Relaxed crystal structures

HfPtBi (F-43m), relaxed in r2SCAN+rVV10:
{"group": "F-43m", "cell": {"a": 6.509}, "sites": [["Hf", "4a", 0, 0, 0], ["Pt", "4c", 0.25, 0.25, 0.25], ["Bi", "4b", 0.5, 0.5, 0.5]]}

ThPtBi (F-43m), relaxed in r2SCAN+rVV10:
{"group": "F-43m", "cell": {"a": 6.885}, "sites": [["Th", "4a", 0, 0, 0], ["Pt", "4c", 0.25, 0.25, 0.25], ["Bi", "4b", 0.5, 0.5, 0.5]]}

MgPtBi (F-43m), relaxed in LDA:
{"group": "F-43m", "cell": {"a": 6.387}, "sites": [["Mg", "4a", 0, 0, 0], ["Pt", "4c", 0.25, 0.25, 0.25], ["Bi", "4b", 0.5, 0.5, 0.5]]}

LuMgPt2Bi2 (P-4m2), relaxed in r2SCAN+rVV10:
{"group": "P-4m2", "cell": {"a": 4.608, "c": 6.551}, "sites": [["Lu", "1a", 0, 0, 0], ["Mg", "1c", 0.5, 0.5, 0.5], ["Pt", "2g", 0, 0.5, 0.2514], ["Bi", "1b", 0.5, 0.5, 0], ["Bi", "1d", 0, 0, 0.5]]}

Mg3IrPt2Bi3 (P3m1), relaxed in r2SCAN+rVV10:
{"group": "P3m1", "cell": {"a": 4.54, "c": 11.114}, "sites": [["Mg", "1a", 0, 0, 0], ["Mg", "1c", "2/3", "1/3", 0.3336], ["Mg", "1b", "1/3", "2/3", 0.6654], ["Ir", "1a", 0, 0, 0.2481], ["Pt", "1c", "2/3", "1/3", 0.5852], ["Pt", "1b", "1/3", "2/3", 0.9157], ["Bi", "1a", 0, 0, 0.4943], ["Bi", "1c", "2/3", "1/3", 0.8352], ["Bi", "1b", "1/3", "2/3", 0.1713]]}

MgIrBi (F-43m), relaxed in r2SCAN+rVV10:
{"group": "F-43m", "cell": {"a": 6.369}, "sites": [["Mg", "4a", 0, 0, 0], ["Ir", "4c", 0.25, 0.25, 0.25], ["Bi", "4b", 0.5, 0.5, 0.5]]}

MgRhBi (P21/c), relaxed in r2SCAN+rVV10:
{"group": "P2_1/c", "cell": {"a": 5.031, "b": 7.171, "c": 6.748, "beta": 92.65}, "sites": [["Mg", "4e", 0.367, 0.691, 0.9991], ["Rh", "4e", 0.3522, 0.0358, 0.1773], ["Bi", "4e", 0.1507, 0.3814, 0.2946]]}

MgRhBi (Ima2), relaxed in r2SCAN+rVV10:
{"group": "Ima2", "cell": {"a": 5.777, "b": 6.339, "c": 6.545}, "sites": [["Mg", "4b", 0.25, 0.1744, 0.66], ["Rh", "4a", 0, 0, -0.0253], ["Bi", "4b", 0.25, 0.8325, 0.315]]}

MgRhBi (I4/mmm), relaxed in r2SCAN+rVV10:
{"group": "I4/mmm", "cell": {"a": 4.403, "c": 12.649}, "sites": [["Mg", "4e", 0, 0, 0.1219], ["Rh", "4c", 0, 0.5, 0], ["Bi", "4e", 0, 0, 0.3599]]}
